Relaxed structures: P6/mmm YSi2(10-11) on R-3m NaRhO2(0001)

3 cells of YSi2(10-11) on 8 of NaRhO2(0001), with [1-10-1] along [1-540]; the film is strained by +2.0% and +1.5% in the plane and −1.1% along its normal. The learned potential PET-MAD placed the film on the substrate, for up to three pairs of terminations. DFT then relaxed up to 6 Å on each side of the interface, with the rest of the substrate held and the rest of the film rigid, and the same atoms of each slab alone.

The interface (32 Na, 64 O, 32 Rh, 30 Si and 15 Y atoms), relaxed in r2SCAN+rVV10:
173
Lattice="-7.777 2.694 0 -1.5554 -8.0821 0 0 0 48" pbc="T T F"
Na -7.802 -4.508 7.086
Na -1.58 -4.508 7.086
Na -3.136 -1.814 7.086
Na -4.691 0.88 7.086
O -9.322 -5.383 8.423
O -6.233 -5.395 8.37
O -3.101 -5.383 8.423
O -7.788 -2.701 8.37
O -4.656 -2.689 8.423
O -1.567 -2.701 8.37
O -6.212 0.005 8.423
O -3.122 -0.007 8.37
Rh -4.658 -6.28 9.396
Rh -1.562 -6.289 9.444
Rh -6.213 -3.586 9.396
Rh -3.118 -3.595 9.444
Rh -7.769 -0.892 9.396
Rh -4.673 -0.901 9.444
Rh -1.547 -0.892 9.396
Rh -6.228 1.793 9.444
O -3.126 -7.192 10.451
O -7.763 -4.481 10.465
O -4.682 -4.498 10.451
O -1.541 -4.481 10.465
O -6.237 -1.804 10.451
O -3.097 -1.787 10.465
O -7.792 0.89 10.451
O -4.652 0.907 10.465
Na -6.219 -5.39 11.94
Na -3.108 -5.388 11.934
Na -7.775 -2.696 11.94
Na -4.664 -2.694 11.934
Na -1.553 -2.696 11.94
Na -6.219 0 11.934
Na -3.108 -0.002 11.94
Na -7.775 2.694 11.934
O -4.666 -6.286 13.425
O -1.555 -6.286 13.425
O -6.222 -3.592 13.425
O -3.111 -3.592 13.425
O -7.777 -0.898 13.425
O -4.666 -0.898 13.425
O -1.555 -0.898 13.425
O -6.222 1.796 13.425
Rh -3.111 -7.184 14.453
Rh -7.777 -4.49 14.453
Rh -4.666 -4.49 14.453
Rh -1.555 -4.49 14.453
Rh -6.222 -1.796 14.453
Rh -3.111 -1.796 14.453
Rh -7.777 0.898 14.453
Rh -4.666 0.898 14.453
O -6.222 -5.388 15.482
O -3.111 -5.388 15.482
O -7.777 -2.694 15.482
O -4.666 -2.694 15.482
O -1.555 -2.694 15.482
O -6.222 0 15.482
O -3.111 0 15.482
O 0 0 15.482
Na -4.666 -6.286 16.979
Na -1.555 -6.286 16.979
Na -6.222 -3.592 16.979
Na -3.111 -3.592 16.979
Na -7.777 -0.898 16.979
Na -4.666 -0.898 16.979
Na -1.555 -0.898 16.979
Na -6.222 1.796 16.979
O -3.111 -7.184 18.477
O -7.777 -4.49 18.477
O -4.666 -4.49 18.477
O -1.555 -4.49 18.477
O -6.222 -1.796 18.477
O -3.111 -1.796 18.477
O -7.777 0.898 18.477
O -4.666 0.898 18.477
Rh -6.222 -5.388 19.505
Rh -3.111 -5.388 19.505
Rh -7.777 -2.694 19.505
Rh -4.666 -2.694 19.505
Rh -1.555 -2.694 19.505
Rh -6.222 0 19.505
Rh -3.111 0 19.505
Rh 0 0 19.505
O -4.666 -6.286 20.534
O -1.555 -6.286 20.534
O -6.222 -3.592 20.534
O -3.111 -3.592 20.534
O -7.777 -0.898 20.534
O -4.666 -0.898 20.534
O -1.555 -0.898 20.534
O -6.222 1.796 20.534
Na -3.115 -7.186 22.038
Na -7.778 -4.493 22.038
Na -4.67 -4.492 22.04
Na -1.559 -4.495 22.037
Na -6.226 -1.799 22.038
Na -3.117 -1.797 22.038
Na -7.781 0.895 22.036
Na -4.669 0.898 22.038
O -9.328 -5.388 23.543
O -6.233 -5.395 23.549
O -3.111 -5.391 23.549
O -7.791 -2.709 23.541
O -4.668 -2.693 23.548
O -1.577 -2.707 23.532
O -6.218 0.003 23.543
O -3.13 -0.005 23.541
Rh -7.779 -0.9 24.543
Rh -1.557 -0.899 24.544
Rh -4.668 -6.286 24.563
Rh -1.568 -6.299 24.577
Rh -6.222 -3.594 24.562
Rh -3.129 -3.603 24.575
Rh -4.683 -0.904 24.577
Rh -6.233 1.789 24.578
O -3.122 -7.2 25.532
O -4.682 -4.5 25.546
O -6.241 -1.798 25.532
O -7.79 0.89 25.517
O -7.775 -4.494 25.572
O -1.555 -4.492 25.558
O -3.112 -1.795 25.558
O -4.668 0.901 25.572
Na -1.554 -2.694 26.9
Na -6.232 -5.394 27.028
Na -7.798 -2.682 26.951
Na -3.111 -0.025 26.954
Si -4.736 -6.875 29.636
Si -6.784 -3.326 29.639
Si -1.077 -2.395 29.701
Y -1.793 -7.6 30.191
Si -0.921 -4.713 30.211
Y -3.86 -4.003 30.19
Si -3.006 -1.102 30.214
Y -5.942 -0.415 30.192
Si -6.631 -5.603 30.277
Si -2.005 -5.324 32.269
Si -4.078 -1.735 32.269
Si -6.171 1.848 32.294
Y -4.745 -6.904 32.668
Y -6.816 -3.317 32.669
Y -1.114 -2.416 32.684
Si -1.723 -7.545 33.019
Si -3.79 -3.962 33.019
Si -5.86 -0.379 33.019
Si -5.043 -4.683 34.842
Si -7.117 -1.09 34.842
Si -1.414 -0.192 34.842
Y -2.008 -5.326 35.273
Y -4.082 -1.734 35.273
Y -6.156 1.858 35.273
Si -4.684 -6.869 35.701
Si -6.758 -3.277 35.701
Si -1.054 -2.379 35.701
Si -8.153 -4.08 37.431
Si -2.45 -3.182 37.431
Si -4.524 0.411 37.431
Y -5.098 -4.71 37.852
Y -7.172 -1.118 37.852
Y -1.469 -0.22 37.852
Si -2.111 -5.379 38.264
Si -4.185 -1.787 38.264
Si -6.259 1.805 38.264
Si -3.308 -6.065 40.211
Si -5.381 -2.473 40.211
Si -7.455 1.119 40.211
Y -8.071 -4.019 40.322
Y -2.368 -3.121 40.322
Y -4.441 0.471 40.322
Si -5.138 -4.724 40.982
Si -7.212 -1.132 40.982
Si -1.509 -0.234 40.982

The strained slab of P6/mmm YSi2(10-11) alone (30 Si and 15 Y atoms), relaxed in r2SCAN+rVV10:
45
Lattice="-7.777 2.694 0 -1.5554 -8.0821 0 0 0 25.6" pbc="T T F"
Si -6.952 -3.396 7.097
Si -1.249 -2.498 7.097
Si -3.323 1.094 7.097
Y -1.902 -7.665 7.73
Y -3.976 -4.073 7.73
Y -6.05 -0.481 7.73
Si -6.696 -5.643 7.817
Si -0.993 -4.745 7.817
Si -3.067 -1.153 7.817
Si -2.166 -5.423 9.794
Si -4.24 -1.831 9.794
Si -6.314 1.761 9.794
Y -6.943 -3.392 10.207
Y -1.24 -2.494 10.207
Y -3.314 1.099 10.207
Si -1.837 -7.628 10.577
Si -3.911 -4.036 10.577
Si -5.985 -0.444 10.577
Si -5.211 -4.788 12.37
Si -7.285 -1.196 12.37
Si -1.582 -0.298 12.37
Y -2.176 -5.431 12.8
Y -4.25 -1.839 12.8
Y -6.324 1.753 12.8
Si -6.926 -3.382 13.229
Si -1.223 -2.484 13.229
Si -3.296 1.108 13.229
Si -8.321 -4.185 14.959
Si -2.618 -3.287 14.959
Si -4.692 0.305 14.959
Y -5.266 -4.816 15.38
Y -7.34 -1.224 15.38
Y -1.637 -0.326 15.38
Si -2.279 -5.484 15.792
Si -4.353 -1.893 15.792
Si -6.427 1.7 15.792
Si -3.475 -6.17 17.739
Si -5.549 -2.578 17.739
Si -7.623 1.014 17.739
Y -8.239 -4.125 17.85
Y -2.536 -3.227 17.85
Y -4.609 0.365 17.85
Si -5.306 -4.83 18.51
Si -7.38 -1.237 18.51
Si -1.677 -0.339 18.51
